Relaxed surfaces of VLi2B4 (R-3m)

Miller indices refer to the conventional cell with roughly a = 3.0 Å, c = 27.1 Å. A slab's termination, or an adsorbate's site, needn't be the most stable one. Unless it was free, the lattice is the bulk crystal's, which may come from another functional.

A (0001) slab (4 B, 2 Li and 1 V atoms), relaxed in r2SCAN:
7
Lattice="2.9594 0 0 -1.4797 2.563 0 0 0 20.7368" pbc="T T F"
Li 0 0 7.372
B 1.48 0.854 8.844
B 0 1.709 8.844
V 0 0 10.368
B 1.48 0.854 11.893
B 0 1.709 11.893
Li 0 0 13.364

A (0001) slab with H added as an adsorbate (28 B, 1 H, 14 Li and 7 V atoms), relaxed in r2SCAN with the first 28 atoms held:
50
Lattice="-1.4797 7.6889 0 -7.3986 2.563 0 0 0 20.7368" pbc="T T F"
Li 0 0 6.122
Li -4.439 2.563 6.122
Li -1.48 2.563 6.122
Li -5.919 5.126 6.122
Li -2.959 5.126 6.122
Li -7.399 7.689 6.122
Li -4.439 7.689 6.122
B -1.48 0.854 7.594
B -2.959 1.709 7.594
B -5.919 3.417 7.594
B -2.959 3.417 7.594
B -7.399 4.272 7.594
B -4.439 4.272 7.594
B -1.48 4.272 7.594
B -7.399 5.98 7.594
B -4.439 5.98 7.594
B -1.48 5.98 7.594
B -5.919 6.835 7.594
B -2.959 6.835 7.594
B -5.919 8.543 7.594
B -7.399 9.397 7.594
V 0 0 9.118
V -4.439 2.563 9.118
V -1.48 2.563 9.118
V -5.919 5.126 9.118
V -2.959 5.126 9.118
V -7.399 7.689 9.118
V -4.439 7.689 9.118
B -2.965 1.706 10.628
B -5.918 6.841 10.628
B -5.919 8.543 10.581
B -7.393 9.394 10.628
B -1.489 0.854 10.655
B -5.914 3.409 10.655
B -2.963 3.411 10.66
B -7.399 4.272 10.652
B -4.441 4.269 10.658
B -1.476 4.272 10.658
B -7.394 5.989 10.655
B -4.442 5.987 10.66
B -1.473 5.98 10.66
B -2.961 6.837 10.658
Li -1.489 2.56 12.06
Li -5.917 5.136 12.06
Li -2.959 5.126 12.058
Li -8.871 10.245 12.06
Li -4.439 2.39 12.222
Li -7.248 7.776 12.222
Li -4.589 7.775 12.222
H -5.919 8.543 13.459

A (0001) slab with H added as an adsorbate (28 B, 1 H, 14 Li and 7 V atoms), relaxed in r2SCAN with the first 28 atoms held:
50
Lattice="-1.4797 7.6889 0 -7.3986 2.563 0 0 0 20.7368" pbc="T T F"
Li 0 0 6.122
Li -4.439 2.563 6.122
Li -1.48 2.563 6.122
Li -5.919 5.126 6.122
Li -2.959 5.126 6.122
Li -7.399 7.689 6.122
Li -4.439 7.689 6.122
B -1.48 0.854 7.594
B -2.959 1.709 7.594
B -5.919 3.417 7.594
B -2.959 3.417 7.594
B -7.399 4.272 7.594
B -4.439 4.272 7.594
B -1.48 4.272 7.594
B -7.399 5.98 7.594
B -4.439 5.98 7.594
B -1.48 5.98 7.594
B -5.919 6.835 7.594
B -2.959 6.835 7.594
B -5.919 8.543 7.594
B -7.399 9.397 7.594
V 0 0 9.118
V -4.439 2.563 9.118
V -1.48 2.563 9.118
V -5.919 5.126 9.118
V -2.959 5.126 9.118
V -7.399 7.689 9.118
V -4.439 7.689 9.118
B -1.489 0.856 10.645
B -2.961 1.708 10.599
B -2.963 3.41 10.647
B -5.916 6.842 10.647
B -5.917 8.544 10.599
B -7.389 9.396 10.645
B -5.915 3.412 10.656
B -7.403 4.271 10.657
B -4.439 4.267 10.658
B -1.48 4.267 10.66
B -7.398 5.984 10.66
B -4.439 5.985 10.658
B -1.476 5.98 10.657
B -2.963 6.84 10.656
Li 0 0 12.056
Li -1.55 2.523 12.119
Li -5.914 5.128 12.057
Li -2.964 5.124 12.057
Li -7.328 7.729 12.119
Li -4.362 2.43 12.222
Li -4.516 7.822 12.222
H -3.699 1.281 13.547

A (0001) slab with H added as an adsorbate (28 B, 1 H, 14 Li and 7 V atoms), relaxed in r2SCAN with the first 28 atoms held:
50
Lattice="-1.4797 7.6889 0 -7.3986 2.563 0 0 0 20.7368" pbc="T T F"
Li 0 0 6.122
Li -4.439 2.563 6.122
Li -1.48 2.563 6.122
Li -5.919 5.126 6.122
Li -2.959 5.126 6.122
Li -7.399 7.689 6.122
Li -4.439 7.689 6.122
B -1.48 0.854 7.594
B -2.959 1.709 7.594
B -5.919 3.417 7.594
B -2.959 3.417 7.594
B -7.399 4.272 7.594
B -4.439 4.272 7.594
B -1.48 4.272 7.594
B -7.399 5.98 7.594
B -4.439 5.98 7.594
B -1.48 5.98 7.594
B -5.919 6.835 7.594
B -2.959 6.835 7.594
B -5.919 8.543 7.594
B -7.399 9.397 7.594
V 0 0 9.118
V -4.439 2.563 9.118
V -1.48 2.563 9.118
V -5.919 5.126 9.118
V -2.959 5.126 9.118
V -7.399 7.689 9.118
V -4.439 7.689 9.118
B -1.477 0.852 10.632
B -5.922 3.416 10.632
B -7.399 4.268 10.632
B -1.479 5.984 10.632
B -2.956 6.836 10.632
B -7.401 9.4 10.632
B -2.957 1.707 10.659
B -2.959 3.417 10.663
B -4.441 4.27 10.659
B -1.48 4.274 10.659
B -7.399 5.978 10.659
B -4.437 5.981 10.659
B -5.919 6.835 10.663
B -5.921 8.545 10.659
Li -1.455 2.518 12.098
Li -4.49 2.564 12.098
Li -5.945 5.082 12.098
Li -2.933 5.17 12.098
Li -7.424 7.734 12.098
Li -4.388 7.688 12.098
Li 0 0 12.156
H 0 0 13.861

A (0001) slab with CH3 added as an adsorbate (28 B, 1 C, 3 H, 14 Li and 7 V atoms), relaxed in r2SCAN with the first 28 atoms held:
53
Lattice="-1.4797 7.6889 0 -7.3986 2.563 0 0 0 20.7368" pbc="T T F"
Li 0 0 6.122
Li -4.439 2.563 6.122
Li -1.48 2.563 6.122
Li -5.919 5.126 6.122
Li -2.959 5.126 6.122
Li -7.399 7.689 6.122
Li -4.439 7.689 6.122
B -1.48 0.854 7.594
B -2.959 1.709 7.594
B -5.919 3.417 7.594
B -2.959 3.417 7.594
B -7.399 4.272 7.594
B -4.439 4.272 7.594
B -1.48 4.272 7.594
B -7.399 5.98 7.594
B -4.439 5.98 7.594
B -1.48 5.98 7.594
B -5.919 6.835 7.594
B -2.959 6.835 7.594
B -5.919 8.543 7.594
B -7.399 9.397 7.594
V 0 0 9.118
V -4.439 2.563 9.118
V -1.48 2.563 9.118
V -5.919 5.126 9.118
V -2.959 5.126 9.118
V -7.399 7.689 9.118
V -4.439 7.689 9.118
B -1.48 0.854 10.57
B -2.954 1.705 10.627
B -7.405 4.269 10.627
B -2.959 6.841 10.627
B -5.93 3.417 10.656
B -2.954 3.408 10.656
B -4.439 4.272 10.651
B -1.481 4.268 10.659
B -7.403 5.974 10.661
B -4.434 5.99 10.656
B -1.483 5.987 10.661
B -5.915 6.835 10.659
B -5.911 8.543 10.661
B -7.401 9.401 10.659
Li -4.435 2.559 12.058
Li -5.924 5.124 12.058
Li -2.958 5.131 12.058
Li -7.399 7.689 12.06
Li -0.174 0.101 12.236
Li -1.48 2.362 12.236
Li -4.265 7.789 12.236
C -1.48 0.854 13.959
H -0.62 0.359 14.448
H -1.481 1.846 14.448
H -3.818 8.046 14.448

A (0001) slab with CH3 added as an adsorbate (28 B, 1 C, 3 H, 14 Li and 7 V atoms), relaxed in r2SCAN with the first 28 atoms held:
53
Lattice="-1.4797 7.6889 0 -7.3986 2.563 0 0 0 20.7368" pbc="T T F"
Li 0 0 6.122
Li -4.439 2.563 6.122
Li -1.48 2.563 6.122
Li -5.919 5.126 6.122
Li -2.959 5.126 6.122
Li -7.399 7.689 6.122
Li -4.439 7.689 6.122
B -1.48 0.854 7.594
B -2.959 1.709 7.594
B -5.919 3.417 7.594
B -2.959 3.417 7.594
B -7.399 4.272 7.594
B -4.439 4.272 7.594
B -1.48 4.272 7.594
B -7.399 5.98 7.594
B -4.439 5.98 7.594
B -1.48 5.98 7.594
B -5.919 6.835 7.594
B -2.959 6.835 7.594
B -5.919 8.543 7.594
B -7.399 9.397 7.594
V 0 0 9.118
V -4.439 2.563 9.118
V -1.48 2.563 9.118
V -5.919 5.126 9.118
V -2.959 5.126 9.118
V -7.399 7.689 9.118
V -4.439 7.689 9.118
B -1.476 0.851 10.632
B -5.923 3.416 10.632
B -7.399 4.267 10.632
B -1.479 5.985 10.632
B -2.955 6.836 10.632
B -7.402 9.4 10.632
B -2.957 1.707 10.659
B -2.959 3.417 10.662
B -4.442 4.27 10.659
B -1.48 4.275 10.659
B -7.399 5.977 10.658
B -4.436 5.982 10.658
B -5.919 6.835 10.66
B -5.922 8.545 10.658
Li -1.454 2.518 12.094
Li -4.491 2.564 12.094
Li -5.944 5.084 12.091
Li -2.933 5.17 12.094
Li -7.422 7.731 12.091
Li -4.391 7.688 12.091
Li 0 0 12.202
C 0 0 14.285
H -0.504 0.867 14.739
H -6.396 2.566 14.739
H -1.978 6.819 14.739
